Relaxed point defects in Hg5Cd11P32 (P1)

Each is one defect in a periodic cell, named by the atoms that it adds and removes. Nearby atoms may have rearranged, and its site needn't be the most stable one. Unless it was free, the lattice is the bulk crystal's, which may come from another functional.

Cd in place of one Hg atom (Cd12Hg4P32, charge -4), relaxed in r2SCAN+rVV10:
48
Lattice="4.2484 10.079 0.001 4.2581 -1.3077 9.9979 10.987 -0.0038 -0.0032" pbc="T T T"
Cd 7.347 1.44 0.327
P 4.375 7.791 0.287
Cd 2.262 2.865 0.38
P 5.535 6.07 0.956
P 3.495 0.766 1.121
P 9.756 1.548 1.437
Hg 9.299 5.225 1.454
P 7.512 6.942 1.494
P 11.7 6.242 1.669
P 5.466 1.196 2.058
Cd 15.234 9.49 2.185
P 12.795 4.473 2.258
P 2.424 -0.139 2.809
P 9.69 3.15 2.933
Cd 4.203 4.968 2.922
P 7.855 8.175 3.32
P 5.517 2.854 3.532
P 12.063 7.532 3.484
Cd 10.382 9.416 3.725
P 11.643 3.625 3.894
Cd 7.918 1.766 4.148
P 14.031 8.38 4.185
Cd 12.962 1.537 4.667
P 15.128 6.618 4.825
P 4.389 2.128 5.253
Hg 11.428 5.98 5.345
Cd 6.628 7.103 5.312
P 5.44 0.372 6.034
P 7.921 5.027 6.076
Cd 9.295 -0.511 6.419
P 13.941 5.88 6.495
P 11.658 0.507 6.594
P 7.433 1.193 6.587
P 17.025 8.812 7.132
Cd 15.256 3.79 7.161
P 9.752 5.557 7.15
P 6.681 4.298 7.729
Hg 4.086 -0.677 7.982
P 13.969 7.52 7.954
P 12.043 1.834 8.441
P 7.715 2.496 8.363
P 9.707 7.277 8.549
Hg 10.165 3.45 8.668
P 15.939 7.987 8.849
P 13.963 2.794 9.158
Cd 12.084 7.398 9.636
Cd 17.21 5.877 9.653
P 15.121 1.07 9.769

Cd in place of one P atom (Cd12Hg5P31, charge -1), relaxed in r2SCAN+rVV10:
48
Lattice="4.2484 10.079 0.001 4.2581 -1.3077 9.9979 10.987 -0.0038 -0.0032" pbc="T T T"
P 4.266 7.719 0.105
Cd 2.114 2.908 0.23
Cd 7.269 1.337 0.472
P 5.549 6.101 0.908
P 3.43 0.863 1.291
Hg 9.333 5.264 1.373
P 7.512 7.007 1.396
P 9.674 1.527 1.574
P 11.719 6.38 1.755
Cd 15.205 9.412 2.014
P 5.416 1.195 2.193
P 12.835 4.556 2.153
Cd 4.258 4.949 2.847
P 2.302 -0.111 2.887
P 9.776 3.237 2.95
P 7.637 8.124 3.295
P 5.555 2.893 3.59
P 11.904 7.56 3.591
P 11.762 3.647 3.827
Cd 9.978 9.226 3.758
P 13.946 8.271 3.972
Cd 13.138 1.65 4.749
Hg 7.99 3.028 4.684
P 15.024 6.556 4.798
Cd 6.441 7.165 5.32
P 4.517 2.312 5.446
Hg 11.554 5.845 5.393
P 5.571 0.47 6.027
P 7.808 5.204 6.125
Cd 9.516 -0.468 6.16
P 7.625 1.13 6.394
P 13.918 5.961 6.58
P 11.801 0.7 6.718
P 9.735 5.579 7.016
P 17.079 8.917 7.155
Cd 15.315 4.045 7.51
Hg 4.222 -0.745 7.885
P 13.949 7.71 7.907
Cd 6.975 3.83 8.102
P 8.211 1.658 8.446
Hg 10.177 3.603 8.542
P 9.728 7.226 8.479
P 11.874 1.796 8.63
P 15.914 8.068 8.809
P 13.834 2.642 9.099
Cd 16.907 5.849 9.513
Cd 12.088 7.595 9.638
P 14.974 0.923 9.791

Cd in place of one P atom (Cd12Hg5P31, charge -3), loosely relaxed in r2SCAN+rVV10:
48
Lattice="4.2484 10.079 0.001 4.2581 -1.3077 9.9979 10.987 -0.0038 -0.0032" pbc="T T T"
Cd 2.157 2.942 0.349
P 4.523 7.867 0.256
Cd 7.428 1.057 0.536
P 2.896 0.614 0.983
P 5.601 6.109 0.974
Hg 9.412 5.209 1.435
P 7.594 6.919 1.448
P 9.777 1.504 1.494
Cd 5.094 1.646 1.532
P 11.821 6.263 1.807
P 12.959 4.482 2.316
Cd 15.12 9.405 2.282
P 2.264 -0.229 2.892
P 9.808 3.151 2.947
Cd 4.377 5.069 3.006
Cd 10.316 9.56 3.073
P 7.805 8.132 3.269
P 5.564 2.99 3.641
P 11.762 7.441 3.649
P 11.772 3.523 3.891
P 13.713 8.339 4.133
Hg 7.92 3.046 4.597
Cd 13.154 1.5 4.708
P 14.967 6.704 4.852
Cd 6.462 7.251 5.245
P 4.495 2.176 5.35
Hg 11.468 5.684 5.439
P 5.666 0.392 5.858
P 7.74 5.169 6.187
Cd 9.475 -0.439 6.435
P 7.598 1.255 6.443
P 13.905 5.941 6.577
P 11.844 0.588 6.724
Cd 15.157 3.809 7.219
P 9.691 5.43 7.154
P 17.227 8.86 7.182
Hg 4.411 -0.652 7.845
P 6.588 4.3 7.824
P 14.092 7.601 8.011
P 7.633 2.45 8.285
P 9.823 7.184 8.439
P 11.887 1.672 8.67
Hg 10.031 3.331 8.781
P 16.132 7.907 8.807
P 13.805 2.702 9.114
Cd 12.162 7.393 9.614
P 15.036 1.033 9.746
Cd 17.371 5.881 9.788

Cd in place of one P atom (Cd12Hg5P31, charge -2, atomic moments summing to 0.4 μB), relaxed in r2SCAN+rVV10:
48
Lattice="4.2484 10.079 0.001 4.2581 -1.3077 9.9979 10.987 -0.0038 -0.0032" pbc="T T T"
Cd 2.116 2.963 0.32
P 4.518 7.861 0.251
Cd 7.46 0.965 0.56
P 2.945 0.665 0.933
P 5.605 6.106 0.963
Hg 9.401 5.217 1.438
P 7.597 6.932 1.423
P 9.797 1.519 1.517
Cd 5.157 1.495 1.705
P 11.817 6.273 1.789
P 12.945 4.486 2.301
Cd 15.155 9.421 2.254
P 2.291 -0.161 2.836
P 9.802 3.175 2.954
Cd 4.358 5.074 2.985
P 7.778 8.167 3.232
Cd 10.247 9.441 3.306
P 11.814 7.442 3.644
P 5.56 3.019 3.683
P 11.769 3.543 3.889
P 13.755 8.357 4.111
Hg 7.925 3.042 4.605
Cd 13.126 1.51 4.718
P 15.006 6.722 4.828
Cd 6.503 7.26 5.235
P 4.474 2.188 5.355
Hg 11.516 5.682 5.455
P 5.644 0.409 5.887
P 7.744 5.171 6.177
Cd 9.474 -0.435 6.405
P 7.598 1.253 6.44
P 13.936 5.94 6.544
P 11.835 0.608 6.753
P 9.696 5.453 7.13
Cd 15.14 3.797 7.246
P 17.213 8.869 7.168
P 6.59 4.288 7.809
Hg 4.388 -0.677 7.862
P 14.075 7.596 7.977
P 7.64 2.449 8.278
P 9.819 7.192 8.441
P 11.834 1.663 8.705
Hg 10.04 3.389 8.719
P 16.115 7.866 8.763
P 13.75 2.682 9.118
Cd 12.15 7.396 9.587
P 15.007 1.029 9.737
Cd 17.378 5.86 9.772

P in place of one Hg atom (Cd11Hg4P33, charge +1), loosely relaxed in r2SCAN+rVV10:
48
Lattice="4.2484 10.079 0.001 4.2581 -1.3077 9.9979 10.987 -0.0038 -0.0032" pbc="T T T"
Cd 2.209 2.812 0.241
P 4.502 7.805 0.303
Cd 7.311 1.252 0.41
P 5.663 6.076 0.914
P 3.493 0.827 1.247
Hg 9.439 5.261 1.328
P 7.619 6.977 1.344
P 9.692 1.525 1.556
P 11.83 6.299 1.713
P 5.49 1.134 2.12
P 12.91 4.461 2.172
Cd 15.215 9.479 2.208
P 2.374 -0.146 2.858
P 9.814 3.258 2.887
Cd 4.325 4.968 2.882
P 7.724 8.094 3.251
P 5.618 2.846 3.477
P 11.901 7.503 3.55
P 11.776 3.59 3.83
Cd 10.053 9.246 3.822
P 13.878 8.318 4.048
Hg 8.025 2.987 4.582
Cd 13.164 1.584 4.718
P 15.048 6.631 4.801
P 4.577 2.131 5.248
Cd 6.495 7.21 5.303
Hg 11.488 5.756 5.352
P 5.616 0.411 6.118
P 7.731 5.145 6.143
Cd 9.509 -0.415 6.297
P 7.626 1.273 6.389
P 13.889 5.897 6.492
P 11.939 0.638 6.766
Cd 15.206 3.799 7.1
P 9.669 5.652 7.07
P 17.205 8.842 7.308
P 6.621 4.278 7.809
P 13.941 7.602 7.857
P 7.728 2.462 8.238
P 9.632 7.407 8.484
P 11.881 1.798 8.614
Hg 10.083 3.558 8.575
P 15.887 7.89 8.832
P 18.728 8.855 8.933
P 13.887 2.59 8.994
Cd 12.148 7.599 9.629
P 14.998 0.825 9.696
Cd 17.325 5.918 9.715

P in place of one Hg atom (Cd11Hg4P33, charge -1), loosely relaxed in r2SCAN+rVV10:
48
Lattice="4.2484 10.079 0.001 4.2581 -1.3077 9.9979 10.987 -0.0038 -0.0032" pbc="T T T"
P 4.584 7.882 0.103
Cd 2.08 2.767 0.265
Cd 7.333 1.223 0.444
P 5.612 6.119 0.91
P 3.44 0.766 1.196
Hg 9.454 5.316 1.446
P 7.594 6.962 1.371
P 9.645 1.607 1.6
P 11.874 6.297 1.715
Cd 15.205 9.501 2.045
P 5.431 1.137 2.069
P 12.939 4.449 2.189
P 2.342 -0.16 2.855
Cd 4.35 5.01 2.898
P 9.812 3.302 2.99
P 7.689 8.09 3.273
P 5.582 2.833 3.458
P 11.935 7.498 3.56
Cd 10.039 9.223 3.737
P 11.808 3.586 3.85
P 13.918 8.348 4.016
Hg 7.961 3.039 4.627
Cd 13.138 1.551 4.736
P 15.123 6.681 4.808
P 4.552 2.106 5.237
Hg 11.536 5.736 5.363
Cd 6.582 7.294 5.457
P 5.602 0.352 6.029
P 7.764 5.12 6.196
Cd 9.491 -0.454 6.321
P 7.586 1.219 6.365
P 13.945 5.925 6.476
P 11.876 0.664 6.799
Cd 15.2 3.786 7.103
P 9.786 5.311 7.085
P 17.254 8.974 7.406
P 6.604 4.233 7.84
P 14.009 7.585 7.899
P 9.842 7.166 8.206
P 7.628 2.353 8.259
P 14.684 -0.839 8.716
P 11.822 1.793 8.667
Hg 9.944 3.372 8.738
P 15.965 7.921 8.855
P 13.746 2.758 9.053
Cd 12.063 7.457 9.517
Cd 17.421 5.951 9.715
P 14.841 1.02 9.759

P in place of one Hg atom (Cd11Hg4P33, charge -3), loosely relaxed in r2SCAN+rVV10:
48
Lattice="4.2484 10.079 0.001 4.2581 -1.3077 9.9979 10.987 -0.0038 -0.0032" pbc="T T T"
P 4.399 7.909 0.296
Cd 7.25 1.307 0.362
Cd 2.083 2.864 0.35
P 9.714 4.889 0.711
P 5.584 6.223 1.069
P 3.422 0.825 1.208
P 9.601 1.583 1.476
P 7.603 6.915 1.602
P 11.57 6.433 1.75
P 5.41 1.186 2.092
P 12.84 4.668 2.081
Cd 15.145 9.551 2.244
P 9.647 3.552 2.481
P 2.29 0.001 2.885
Cd 4.249 4.92 2.885
P 7.577 8.225 3.351
P 5.635 2.848 3.497
P 11.981 7.626 3.59
P 11.631 3.758 3.656
Cd 9.993 9.211 3.687
P 13.96 8.382 4.218
Cd 12.939 1.755 4.685
P 15.001 6.568 4.855
P 4.43 2.198 5.196
Hg 9.288 2.742 5.184
Hg 11.425 5.862 5.334
Cd 6.463 7.104 5.335
P 5.499 0.434 5.954
P 7.804 5.121 6.217
Cd 9.326 -0.473 6.477
P 7.472 1.246 6.501
P 13.859 5.884 6.584
P 11.695 0.637 6.664
Cd 15.258 3.809 7.126
P 17.011 8.863 7.111
P 9.73 5.522 7.178
Hg 4.201 -0.935 7.65
P 6.635 4.291 7.864
P 13.949 7.552 8.011
P 7.628 2.414 8.36
P 11.913 1.776 8.547
P 9.813 7.24 8.547
Hg 10.08 3.518 8.824
P 15.957 7.967 8.808
P 14.045 2.347 8.943
P 15.065 0.598 9.709
Cd 17.233 5.936 9.776
Cd 12.145 7.385 9.789

P in place of one Hg atom (Cd11Hg4P33, charge -5), loosely relaxed in r2SCAN+rVV10:
48
Lattice="4.2484 10.079 0.001 4.2581 -1.3077 9.9979 10.987 -0.0038 -0.0032" pbc="T T T"
Cd 2.117 2.858 0.309
P 4.376 7.803 0.314
Cd 7.228 1.318 0.353
P 9.596 4.759 0.716
P 5.608 6.174 1.13
P 3.428 0.796 1.168
P 9.585 1.494 1.486
P 11.449 6.353 1.679
P 7.538 6.953 1.774
P 5.385 1.217 2.09
P 12.761 4.633 2.074
Cd 15.144 9.463 2.203
P 9.616 3.448 2.503
P 2.25 0.049 2.852
Cd 4.174 4.969 2.875
P 5.544 2.872 3.522
P 11.952 7.644 3.48
P 7.538 8.307 3.452
P 11.576 3.773 3.693
Cd 9.973 9.232 3.665
P 13.917 8.402 4.201
Cd 12.858 1.759 4.681
P 14.947 6.604 4.847
P 4.352 2.176 5.204
Hg 9.284 2.7 5.277
Hg 11.213 6.075 5.299
Cd 6.395 7.087 5.352
P 5.414 0.393 5.932
P 7.732 5.108 6.164
Cd 9.315 -0.454 6.479
P 7.376 1.171 6.512
P 13.796 5.906 6.547
P 11.72 0.575 6.694
Cd 15.197 3.818 7.135
P 9.67 5.427 7.156
P 16.994 8.793 7.153
Hg 4.186 -0.995 7.665
P 6.607 4.229 7.824
P 13.922 7.55 7.998
P 7.635 2.356 8.299
P 11.936 1.756 8.544
P 9.744 7.166 8.536
Hg 11.799 4.481 8.69
P 15.916 7.931 8.839
P 14.075 2.187 8.926
Cd 17.205 5.845 9.748
P 15.109 0.493 9.764
Cd 12.108 7.228 9.773

P in place of one Cd atom (Cd10Hg5P33, charge +1), loosely relaxed in r2SCAN+rVV10:
48
Lattice="4.2484 10.079 0.001 4.2581 -1.3077 9.9979 10.987 -0.0038 -0.0032" pbc="T T T"
P 4.355 7.785 0.218
Cd 2.144 2.839 0.312
Cd 7.325 1.226 0.484
P 5.538 6.097 0.981
P 3.439 0.823 1.254
Hg 9.378 5.301 1.381
P 7.511 6.979 1.441
P 9.724 1.555 1.522
P 11.827 6.311 1.735
P 5.426 1.135 2.128
Cd 15.197 9.456 2.119
P 12.908 4.495 2.233
P 2.316 -0.085 2.899
P 9.814 3.243 2.918
Cd 4.326 4.976 2.983
P 7.612 8.119 3.319
P 5.627 2.831 3.503
P 11.893 7.494 3.579
Cd 9.986 9.16 3.671
P 11.78 3.596 3.871
P 13.891 8.289 4.058
Hg 8.041 2.954 4.6
Cd 13.154 1.605 4.805
P 14.919 6.575 4.947
P 4.632 2.109 5.317
Hg 11.47 5.767 5.408
Cd 6.392 7.177 5.352
P 5.703 0.331 6.005
P 7.766 5.147 6.121
Cd 9.549 -0.377 6.257
P 7.649 1.223 6.417
P 15.646 3.79 6.63
P 11.87 0.681 6.8
P 13.859 5.972 6.766
P 9.693 5.53 7.125
P 17.122 8.894 7.239
P 6.511 4.166 7.654
Hg 4.317 -0.697 7.97
P 13.913 7.797 7.956
P 7.636 2.405 8.251
P 9.759 7.219 8.52
P 11.828 1.78 8.738
Hg 10.045 3.506 8.677
P 15.954 7.974 8.835
P 13.773 2.779 8.999
Cd 17.193 5.842 9.576
P 14.938 1.082 9.736
Cd 12.104 7.519 9.68

P in place of one Cd atom (Cd10Hg5P33, charge -1), loosely relaxed in r2SCAN+rVV10:
48
Lattice="4.2484 10.079 0.001 4.2581 -1.3077 9.9979 10.987 -0.0038 -0.0032" pbc="T T T"
P 4.419 7.773 0.221
Cd 2.066 2.983 0.307
Cd 7.245 1.214 0.448
P 5.587 6.082 0.969
P 3.314 0.84 1.058
Hg 9.493 5.426 1.422
P 7.535 7.017 1.4
P 9.595 1.571 1.556
P 11.891 6.368 1.838
P 5.263 0.912 2.091
Cd 14.99 9.439 2.067
P 12.898 4.499 2.298
P 2.092 0.071 2.672
P 9.746 3.286 2.943
Cd 4.377 4.801 2.915
P 7.496 8.393 3.165
P 9.482 9.137 3.248
P 5.614 2.615 3.536
P 12.017 7.696 3.616
P 11.7 3.65 3.917
P 14.066 8.196 4.087
Cd 13.027 1.583 4.722
Hg 8.118 2.764 4.744
P 15.205 6.467 4.831
P 4.504 1.94 5.266
Cd 6.587 7.25 5.325
Hg 11.491 6.011 5.372
P 5.785 0.269 5.911
P 7.847 5.158 6.128
Cd 9.503 -0.476 6.297
P 13.974 5.855 6.525
P 7.615 1.214 6.643
P 11.824 0.656 6.775
Cd 15.197 3.672 7.106
P 9.779 5.516 7.113
P 17.162 8.906 7.216
P 6.603 4.324 7.741
Hg 4.364 -0.684 7.791
P 14.045 7.565 7.911
P 7.709 2.572 8.382
P 9.767 7.214 8.496
P 11.882 1.795 8.667
Hg 10.09 3.507 8.72
P 16.014 7.95 8.821
P 13.855 2.688 9.126
Cd 12.13 7.462 9.551
Cd 17.251 5.879 9.698
P 14.953 0.927 9.785

P in place of one Cd atom (Cd10Hg5P33, charge -3), loosely relaxed in r2SCAN+rVV10:
48
Lattice="4.2484 10.079 0.001 4.2581 -1.3077 9.9979 10.987 -0.0038 -0.0032" pbc="T T T"
P 4.464 7.708 0.241
Cd 7.084 1.193 0.293
Cd 1.893 3.062 0.423
P 5.691 6.04 0.922
P 3.248 0.868 1.03
P 9.356 1.388 1.344
P 7.608 7.018 1.397
P 11.855 6.405 1.888
P 5.214 0.898 2.048
Hg 9.309 5.149 1.978
Cd 14.908 9.447 1.991
P 12.99 4.619 2.41
P 2.012 0.127 2.648
Cd 4.49 4.802 2.882
P 10.105 2.995 3.004
P 7.415 8.422 3.135
P 9.419 9.123 3.215
P 5.666 2.573 3.507
P 12.042 7.852 3.579
P 14.112 8.231 4.086
P 12.014 3.931 4.213
Cd 13.095 1.678 4.72
Hg 8.302 2.75 4.687
P 15.177 6.449 4.808
P 4.59 1.902 5.265
Cd 6.542 7.256 5.324
Hg 11.438 6.244 5.361
P 5.891 0.247 5.89
P 7.813 5.162 6.107
Cd 9.52 -0.51 6.339
P 13.885 5.813 6.449
P 11.845 0.614 6.696
P 7.666 1.252 6.661
Cd 15.111 3.636 7.111
P 9.755 5.552 7.077
P 17.212 8.9 7.216
P 6.55 4.354 7.73
Hg 4.45 -0.637 7.785
P 14.086 7.496 7.88
P 7.629 2.591 8.424
P 9.765 7.204 8.515
P 11.828 1.781 8.565
Hg 10.056 3.503 8.618
P 16.045 7.948 8.811
P 13.765 2.68 9.152
Cd 12.165 7.484 9.517
P 14.849 0.876 9.747
Cd 17.248 5.879 9.749

P in place of one Cd atom (Cd10Hg5P33, charge -5), loosely relaxed in r2SCAN+rVV10:
48
Lattice="4.2484 10.079 0.001 4.2581 -1.3077 9.9979 10.987 -0.0038 -0.0032" pbc="T T T"
P 4.372 7.81 0.205
Cd 7.463 1.3 0.549
Cd 2.258 2.693 0.516
P 5.432 6.053 0.936
P 3.225 0.416 1.293
Hg 9.362 5.176 1.376
P 9.79 1.497 1.616
P 7.428 6.775 1.563
P 5.549 2.575 1.708
P 11.783 6.236 1.883
P 5.301 0.445 2.233
Cd 15.067 9.318 2.233
P 12.873 4.413 2.373
P 9.726 3.178 3.04
Cd 4.228 5.18 3.028
P 6.466 9.629 2.993
P 7.787 7.953 3.41
P 5.958 3.425 3.669
P 11.721 7.57 3.658
P 11.67 3.541 3.981
P 13.707 8.338 4.189
P 5.289 0.269 4.398
Cd 13.042 1.466 4.676
P 4.494 2.265 4.77
P 15.039 6.752 4.949
Hg 8.276 2.654 5.014
Hg 11.464 5.819 5.464
Cd 6.569 7.238 5.568
P 7.775 5.032 6.313
Cd 9.47 -0.42 6.517
P 13.96 5.793 6.576
P 7.453 1.083 6.746
P 11.984 0.472 6.817
Cd 15.318 3.459 7.018
Hg 4.833 -0.079 7.211
P 9.721 5.468 7.233
P 17.348 8.804 7.567
P 6.614 4.128 7.956
P 13.919 7.468 8.02
P 7.779 2.363 8.505
P 9.694 7.265 8.457
P 12.019 1.734 8.604
Hg 10.146 3.397 8.744
P 15.895 7.919 8.947
P 14.025 2.52 9.105
Cd 11.981 7.208 9.659
P 15.099 0.733 9.793
Cd 17.185 5.866 9.784
